Relaxed structures from a DFT study of Hf(OMe)4 adsorbed on α-cristobalite SiO2(101) with 4.9 single silanols per nm²

They can include metastable forms and reference structures, such as a clean host or a free molecule. Learned potentials proposed many of the starting structures, and made any amorphous part.

A slab (C4H28HfO68Si32), relaxed in r2SCAN+rVV10 with the first 40 atoms held:
133
Lattice="12.8567 0 0 -2.0524 12.6918 0 0 0 32" pbc="T T F"
H 7.08 2.814 5
H 3.353 5.987 5
H -0.375 9.16 5
H 8.755 12.333 5
H 1.73 0.184 5.474
H 10.859 3.357 5.474
H 7.132 6.53 5.474
H 3.405 9.703 5.474
O 5.86 1.102 6.332
O 2.133 4.275 6.332
O 11.262 7.448 6.332
O 7.535 10.621 6.332
Si 6.589 2.542 6.355
Si 2.862 5.715 6.355
Si -0.866 8.888 6.355
Si 8.264 12.061 6.355
Si 2.254 0.294 6.843
O 9.267 0.518 6.773
Si 11.383 3.467 6.843
O 5.539 3.691 6.773
Si 7.656 6.64 6.843
O 1.812 6.864 6.773
Si 3.929 9.813 6.843
O 10.941 10.037 6.773
O 0 2.816 6.898
O 9.129 5.989 6.898
O 5.402 9.162 6.898
O 1.675 12.335 6.898
Si 5.232 0.017 7.345
O 2.383 1.84 7.29
Si 1.505 3.19 7.345
O 11.512 5.013 7.29
Si 10.634 6.363 7.345
O 7.785 8.186 7.29
Si 6.907 9.536 7.345
O 4.058 11.358 7.29
O 7.806 2.577 7.414
O 4.078 5.75 7.414
O 0.351 8.923 7.414
O 9.48 12.096 7.414
Si 10.781 11.239 7.848
Si 9.102 1.718 7.851
O 10.409 2.668 7.866
Si 5.378 4.893 7.851
O 6.68 5.847 7.865
Si 1.649 8.066 7.858
O 2.955 9.016 7.862
O -0.775 12.197 7.864
O 5.27 0.659 8.821
O 1.554 3.821 8.825
O 10.639 6.983 8.838
O 6.931 10.16 8.831
O 8.884 1.142 9.346
O 10.588 10.675 9.346
O 5.184 4.321 9.35
O 1.437 7.529 9.367
O 0.039 2.195 10.226
O 1.816 11.627 10.223
Si 4.615 0.367 10.259
Si 0.866 3.592 10.257
O 9.213 5.325 10.291
Si 10.001 6.744 10.303
O 5.469 8.515 10.281
Si 6.283 9.917 10.284
O 3.571 1.558 10.599
O -0.113 4.819 10.579
O 5.273 11.136 10.612
O 8.999 7.96 10.658
Si 9.381 1.33 10.873
Si 5.676 4.513 10.882
Si 1.93 7.704 10.903
Si 11.09 10.88 10.87
O 10.858 0.698 11.06
O 7.14 3.882 11.105
O 3.401 7.059 11.074
O -0.298 10.265 11.086
O -1.649 12.456 11.247
Si 12.391 1.106 11.309
O 9.525 2.888 11.271
O 5.766 6.068 11.297
O 2.061 9.255 11.346
O 5.771 0.426 11.389
O 2.024 3.536 11.389
Si 8.679 4.267 11.401
O 11.167 6.729 11.42
Si 4.936 7.449 11.386
O 7.443 9.918 11.404
Si 1.242 10.653 11.403
Si 3.364 2.711 11.705
O 4.625 3.701 11.818
Si -0.36 5.886 11.79
Si 8.79 9.103 11.797
O 10.043 10.124 11.83
Si 5.034 12.247 11.767
O 8.366 0.541 11.854
O 0.903 6.902 11.861
O -0.241 1.787 12.809
O 1.477 11.4 12.813
H 12.154 2.634 12.924
O 8.812 4.88 12.893
O 5.193 8.032 12.881
H 4.999 8.957 13.066
H 3.629 1.127 13.249
O 3.111 1.941 13.157
O -0.655 5.094 13.159
H 9.692 5.103 13.218
O 4.764 11.505 13.189
O 8.672 8.486 13.284
H 0.689 11.841 13.318
H 3.831 11.472 13.44
H 2.584 5.131 13.53
H 7.893 7.958 13.481
H 0.087 4.584 13.635
H -0.881 10.497 14.11
O -0.409 12.512 14.052
H 10.584 11.586 14.19
O 1.213 3.759 14.275
C 2.233 4.725 14.486
C -1.237 11.449 14.516
Hf 1.326 1.762 14.701
H 10.68 0.996 14.913
H 3.085 4.288 15.014
H 1.843 5.555 15.083
O 12.548 1.467 15.637
H -1.222 11.382 15.608
C 11.206 1.162 15.861
O 2.596 1.84 16.123
H 10.712 1.98 16.393
H 11.116 0.253 16.465
C 3.051 1.75 17.439
H 3.693 0.872 17.561
H 3.633 2.639 17.701
H 2.212 1.667 18.137

A slab (C4H28HfO68Si32), relaxed in r2SCAN+rVV10 with the first 40 atoms held:
133
Lattice="12.8567 0 0 -2.0524 12.6918 0 0 0 32" pbc="T T F"
H 7.08 2.814 5
H 3.353 5.987 5
H -0.375 9.16 5
H 8.755 12.333 5
H 1.73 0.184 5.474
H 10.859 3.357 5.474
H 7.132 6.53 5.474
H 3.405 9.703 5.474
O 5.86 1.102 6.332
O 2.133 4.275 6.332
O 11.262 7.448 6.332
O 7.535 10.621 6.332
Si 6.589 2.542 6.355
Si 2.862 5.715 6.355
Si -0.866 8.888 6.355
Si 8.264 12.061 6.355
Si 2.254 0.294 6.843
O 9.267 0.518 6.773
Si 11.383 3.467 6.843
O 5.539 3.691 6.773
Si 7.656 6.64 6.843
O 1.812 6.864 6.773
Si 3.929 9.813 6.843
O 10.941 10.037 6.773
O 0 2.816 6.898
O 9.129 5.989 6.898
O 5.402 9.162 6.898
O 1.675 12.335 6.898
Si 5.232 0.017 7.345
O 2.383 1.84 7.29
Si 1.505 3.19 7.345
O 11.512 5.013 7.29
Si 10.634 6.363 7.345
O 7.785 8.186 7.29
Si 6.907 9.536 7.345
O 4.058 11.358 7.29
O 7.806 2.577 7.414
O 4.078 5.75 7.414
O 0.351 8.923 7.414
O 9.48 12.096 7.414
Si 9.104 1.721 7.846
Si 10.778 11.238 7.85
O 10.41 2.67 7.865
Si 5.38 4.892 7.85
O 6.68 5.849 7.864
Si 1.649 8.065 7.86
O 2.954 9.016 7.862
O -0.776 12.195 7.865
O 5.265 0.646 8.829
O 1.548 3.823 8.826
O 10.669 6.999 8.826
O 6.901 10.165 8.833
O 8.889 1.156 9.343
O 5.21 4.301 9.346
O 10.562 10.677 9.348
O 1.445 7.512 9.364
O 0.078 2.163 10.233
O 9.213 5.322 10.22
O 1.791 11.633 10.236
Si 4.614 0.359 10.273
Si 0.875 3.579 10.262
Si 10.004 6.737 10.267
O 5.469 8.519 10.3
Si 6.259 9.933 10.296
O 3.58 1.564 10.611
O -0.13 4.785 10.596
O 8.987 7.942 10.609
O 5.262 11.151 10.656
Si 9.393 1.353 10.864
Si 5.696 4.521 10.875
Si 1.922 7.696 10.906
Si 11.066 10.851 10.876
O 10.862 0.707 11.05
O 7.166 3.911 11.14
O 3.391 7.056 11.105
O -0.321 10.235 11.063
Si 12.398 1.09 11.317
O 9.561 2.913 11.261
O 5.781 6.082 11.251
O 2.039 9.248 11.33
O -1.673 12.421 11.282
O 5.762 0.417 11.408
O 2.04 3.547 11.388
Si 8.715 4.291 11.372
O 11.147 6.72 11.407
Si 4.926 7.45 11.399
O 7.447 9.937 11.393
Si 1.213 10.639 11.401
Si 3.382 2.724 11.709
O 8.364 0.602 11.846
O 4.646 3.712 11.814
Si -0.379 5.875 11.785
Si 8.757 9.066 11.756
O 10.027 10.069 11.833
Si 5.05 12.282 11.805
O 0.884 6.887 11.852
O -0.247 1.787 12.812
O 8.952 4.973 12.833
O 1.426 11.353 12.824
H 12.144 2.633 12.912
O 5.052 8.056 12.895
O 3.123 1.989 13.177
H 9.862 4.958 13.162
O -0.705 5.103 13.162
H 5.93 8.278 13.224
O 8.444 8.355 13.183
H 3.708 1.235 13.344
H 8.739 7.447 13.302
O 4.907 11.658 13.286
H 0.67 11.843 13.306
H 2.565 5.142 13.5
H 4.097 11.176 13.479
H 0.043 4.589 13.642
H -0.93 10.549 14.092
O -0.434 12.556 14.067
H 10.545 11.655 14.156
O 1.172 3.797 14.257
C 2.188 4.771 14.459
C -1.284 11.502 14.501
Hf 1.317 1.8 14.706
H 10.672 1.005 14.966
H 3.024 4.353 15.026
H 1.782 5.622 15.015
H -1.294 11.42 15.592
O 12.544 1.515 15.653
C 11.211 1.19 15.903
O 2.598 1.904 16.117
H 10.713 2.006 16.434
H 11.145 0.287 16.517
C 3.081 1.822 17.424
H 3.729 0.948 17.538
H 3.663 2.716 17.67
H 2.256 1.739 18.14

A slab (C4H28HfO68Si32), relaxed in r2SCAN+rVV10 with the first 40 atoms held:
133
Lattice="12.8567 0 0 -2.0524 12.6918 0 0 0 32" pbc="T T F"
H 7.08 2.814 5
H 3.353 5.987 5
H -0.375 9.16 5
H 8.755 12.333 5
H 1.73 0.184 5.474
H 10.859 3.357 5.474
H 7.132 6.53 5.474
H 3.405 9.703 5.474
O 5.86 1.102 6.332
O 2.133 4.275 6.332
O 11.262 7.448 6.332
O 7.535 10.621 6.332
Si 6.589 2.542 6.355
Si 2.862 5.715 6.355
Si -0.866 8.888 6.355
Si 8.264 12.061 6.355
Si 2.254 0.294 6.843
O 9.267 0.518 6.773
Si 11.383 3.467 6.843
O 5.539 3.691 6.773
Si 7.656 6.64 6.843
O 1.812 6.864 6.773
Si 3.929 9.813 6.843
O 10.941 10.037 6.773
O 0 2.816 6.898
O 9.129 5.989 6.898
O 5.402 9.162 6.898
O 1.675 12.335 6.898
Si 5.232 0.017 7.345
O 2.383 1.84 7.29
Si 1.505 3.19 7.345
O 11.512 5.013 7.29
Si 10.634 6.363 7.345
O 7.785 8.186 7.29
Si 6.907 9.536 7.345
O 4.058 11.358 7.29
O 7.806 2.577 7.414
O 4.078 5.75 7.414
O 0.351 8.923 7.414
O 9.48 12.096 7.414
Si 9.107 1.719 7.85
Si 10.774 11.231 7.839
O 10.409 2.675 7.863
Si 5.381 4.893 7.851
O 6.68 5.85 7.863
Si 1.65 8.068 7.859
O 2.955 9.019 7.861
O -0.78 12.191 7.866
O 5.26 0.65 8.831
O 1.511 3.813 8.835
O 10.669 7.023 8.814
O 6.911 10.18 8.826
O 8.934 1.143 9.348
O 10.536 10.575 9.292
O 5.218 4.315 9.354
O 1.462 7.536 9.373
O 9.231 5.366 10.23
Si 4.611 0.393 10.283
Si 0.87 3.646 10.302
Si 10.005 6.789 10.259
O 5.473 8.554 10.293
Si 6.266 9.965 10.287
O 1.744 11.692 10.252
O 0.038 2.26 10.368
O 3.602 1.616 10.63
O -0.091 4.889 10.631
O 8.976 7.989 10.589
O 5.267 11.185 10.635
Si 11.065 10.811 10.796
Si 9.426 1.373 10.874
Si 5.72 4.555 10.877
Si 1.943 7.758 10.909
O -0.325 10.183 10.998
O -1.641 12.399 11.046
O 10.885 0.726 11.127
O 7.19 3.955 11.146
O 3.402 7.104 11.129
O 9.575 2.942 11.22
O 5.793 6.12 11.241
Si 12.444 1.061 11.345
O 2.08 9.318 11.313
O 5.758 0.419 11.421
O 2.075 3.625 11.387
Si 8.745 4.318 11.372
O 11.154 6.823 11.39
Si 4.944 7.488 11.399
O 7.447 9.979 11.391
Si 1.176 10.659 11.378
Si 3.401 2.787 11.715
Si 8.757 9.105 11.745
O 8.361 0.647 11.839
O 4.678 3.756 11.833
Si -0.375 5.991 11.799
O 10.034 10.104 11.823
Si 5.068 12.306 11.795
O 0.889 7.001 11.874
O 8.999 4.979 12.838
O 1.306 11.345 12.83
O -0.014 1.415 12.893
O 5.1 8.101 12.892
O 3.12 2.072 13.195
H 9.915 4.955 13.157
O -0.728 5.294 13.206
H 5.994 8.271 13.212
O 8.438 8.388 13.168
H 0.428 0.568 13.291
H 8.788 7.502 13.31
O 4.966 11.662 13.272
H 0.571 11.854 13.267
H 3.704 1.327 13.396
H 2.627 5.304 13.353
H 4.296 10.989 13.422
H -0.01 4.758 13.657
O -0.538 12.689 14.187
O 1.281 4.016 14.27
C 2.284 5.017 14.352
H -0.731 10.703 14.74
Hf 1.358 2.078 14.765
H 1.876 5.908 14.838
H 10.749 1.501 14.867
H 3.143 4.665 14.931
C -0.942 11.7 15.136
H 10.844 11.775 15.345
O -0.275 1.874 15.726
C 11.191 1.775 15.831
H -0.395 11.822 16.076
O 2.655 2.043 16.161
H 10.766 2.731 16.15
H 10.92 1.013 16.569
H 3.794 1.034 17.539
C 3.088 1.868 17.479
H 3.593 2.771 17.832
H 2.241 1.66 18.141

A slab (C4H28HfO68Si32), relaxed in r2SCAN+rVV10 with the first 40 atoms held:
133
Lattice="12.8567 0 0 -2.0524 12.6918 0 0 0 32" pbc="T T F"
H 7.08 2.814 5
H 3.353 5.987 5
H -0.375 9.16 5
H 8.755 12.333 5
H 1.73 0.184 5.474
H 10.859 3.357 5.474
H 7.132 6.53 5.474
H 3.405 9.703 5.474
O 5.86 1.102 6.332
O 2.133 4.275 6.332
O 11.262 7.448 6.332
O 7.535 10.621 6.332
Si 6.589 2.542 6.355
Si 2.862 5.715 6.355
Si -0.866 8.888 6.355
Si 8.264 12.061 6.355
Si 2.254 0.294 6.843
O 9.267 0.518 6.773
Si 11.383 3.467 6.843
O 5.539 3.691 6.773
Si 7.656 6.64 6.843
O 1.812 6.864 6.773
Si 3.929 9.813 6.843
O 10.941 10.037 6.773
O 0 2.816 6.898
O 9.129 5.989 6.898
O 5.402 9.162 6.898
O 1.675 12.335 6.898
Si 5.232 0.017 7.345
O 2.383 1.84 7.29
Si 1.505 3.19 7.345
O 11.512 5.013 7.29
Si 10.634 6.363 7.345
O 7.785 8.186 7.29
Si 6.907 9.536 7.345
O 4.058 11.358 7.29
O 7.806 2.577 7.414
O 4.078 5.75 7.414
O 0.351 8.923 7.414
O 9.48 12.096 7.414
Si 9.108 1.719 7.85
Si 10.774 11.232 7.839
O 10.409 2.675 7.863
Si 5.381 4.893 7.851
O 6.68 5.85 7.863
Si 1.65 8.068 7.859
O 2.955 9.019 7.861
O -0.78 12.191 7.866
O 5.259 0.648 8.832
O 1.51 3.814 8.834
O 10.668 7.024 8.813
O 6.909 10.18 8.825
O 8.937 1.142 9.348
O 10.536 10.577 9.293
O 5.22 4.314 9.353
O 1.464 7.536 9.374
O 9.219 5.377 10.23
Si 4.606 0.4 10.283
Si 0.864 3.652 10.3
Si 9.999 6.796 10.257
O 5.459 8.566 10.295
Si 6.26 9.973 10.286
O 1.733 11.703 10.258
O 0.029 2.268 10.368
O 3.602 1.629 10.624
O -0.094 4.899 10.626
O 8.974 8 10.582
O 5.266 11.198 10.63
Si 11.06 10.819 10.798
Si 9.424 1.381 10.875
Si 5.717 4.562 10.877
Si 1.939 7.763 10.911
O -0.332 10.189 11.006
O -1.647 12.407 11.046
O 10.88 0.734 11.139
O 3.397 7.11 11.14
O 9.572 2.952 11.211
O 7.185 3.962 11.155
O 5.79 6.129 11.231
Si 12.441 1.069 11.35
O 2.075 9.325 11.309
O 5.751 0.425 11.424
O 2.068 3.63 11.386
Si 8.741 4.326 11.372
O 11.146 6.828 11.39
Si 4.94 7.495 11.4
O 7.439 9.983 11.392
Si 1.17 10.665 11.383
Si 3.397 2.796 11.712
Si 8.752 9.112 11.742
O 8.353 0.66 11.84
O 4.671 3.769 11.833
Si -0.381 5.998 11.796
O 10.026 10.113 11.824
Si 5.064 12.315 11.794
O 0.881 7.011 11.874
O 9.003 4.982 12.839
O 1.303 11.343 12.838
O -0.008 1.428 12.893
O 5.105 8.103 12.894
O 3.117 2.08 13.19
H 9.922 4.961 13.151
O -0.733 5.296 13.201
H 6.002 8.27 13.209
O 8.433 8.389 13.163
H 0.438 0.58 13.295
H 2.624 5.318 13.337
H 8.791 7.507 13.306
O 4.966 11.666 13.27
H 0.572 11.857 13.273
H 3.713 1.348 13.401
H 4.298 10.991 13.419
H -0.011 4.764 13.652
O 1.504 0.008 14.189
O 1.284 4.03 14.262
C 2.286 5.033 14.338
H -0.843 10.712 14.686
Hf 1.358 2.094 14.763
H 1.88 5.924 14.824
H 10.733 1.561 14.89
H 3.148 4.682 14.914
C -0.974 11.706 15.122
H 10.828 11.841 15.381
O -0.276 1.912 15.727
C 11.188 1.871 15.838
H -0.381 11.763 16.041
O 2.666 2.065 16.148
H 10.798 2.859 16.102
H 10.89 1.162 16.616
C 3.176 1.926 17.442
H 3.783 1.018 17.515
H 3.807 2.783 17.692
H 2.364 1.865 18.174
